Relaxed structures from a DFT study of the reaction NH3* → NH2* + H* on Rh(111) precovered with 6.0 N per nm²

They can include metastable forms and reference structures, such as a clean host or a free molecule. Learned potentials proposed many of the starting structures, and made any amorphous part.

A slab (N6Rh64), relaxed in rev-vdW-DF2 with the first 32 atoms held:
70
Lattice="10.7803 0 0 -5.3901 9.336 0 0 0 22.5" pbc="T T F"
Rh 0 1.556 6
Rh 2.695 1.556 6
Rh 5.39 1.556 6
Rh 8.085 1.556 6
Rh -1.347 3.89 6
Rh 1.347 3.89 6
Rh 4.043 3.89 6
Rh 6.738 3.89 6
Rh -2.695 6.224 6
Rh 0 6.224 6
Rh 2.695 6.224 6
Rh 5.39 6.224 6
Rh -4.043 8.558 6
Rh -1.348 8.558 6
Rh 1.348 8.558 6
Rh 4.043 8.558 6
Rh 1.347 0.778 8.2
Rh 4.043 0.778 8.2
Rh 6.738 0.778 8.2
Rh 9.433 0.778 8.2
Rh 0 3.112 8.2
Rh 2.695 3.112 8.2
Rh 5.39 3.112 8.2
Rh 8.085 3.112 8.2
Rh -1.347 5.446 8.2
Rh 1.347 5.446 8.2
Rh 4.043 5.446 8.2
Rh 6.738 5.446 8.2
Rh -2.695 7.78 8.2
Rh 0 7.78 8.2
Rh 2.695 7.78 8.2
Rh 5.39 7.78 8.2
Rh 6.738 2.343 10.329
Rh -0.005 4.671 10.332
Rh 5.396 4.665 10.333
Rh -1.35 6.999 10.333
Rh 5.378 9.331 10.335
Rh 2.689 0.003 10.377
Rh 8.082 0.003 10.378
Rh -1.345 2.331 10.373
Rh 1.35 2.329 10.377
Rh 4.06 2.343 10.362
Rh -2.69 4.67 10.421
Rh 2.696 4.675 10.363
Rh 1.33 6.989 10.36
Rh 4.043 6.998 10.384
Rh 6.736 7.003 10.377
Rh 0.008 9.331 10.372
Rh 2.755 1.598 12.549
Rh 5.378 1.509 12.616
Rh 0.017 1.571 12.604
Rh 8.098 1.584 12.599
Rh -1.326 3.845 12.611
Rh 1.406 3.861 12.608
Rh 3.992 3.899 12.618
Rh 2.671 6.249 12.633
Rh 5.418 6.237 12.608
Rh -2.727 6.267 12.605
Rh 1.369 8.525 12.636
Rh -4.034 8.57 12.604
Rh -1.352 8.638 12.608
Rh 6.738 3.896 12.723
Rh -0.04 6.21 12.717
Rh 4.029 8.554 12.819
N 0.104 0.074 13.732
N 6.743 2.2 13.722
N 0.035 4.538 13.707
N 5.263 4.752 13.717
N -1.459 7.115 13.703
N 2.603 7.72 13.826
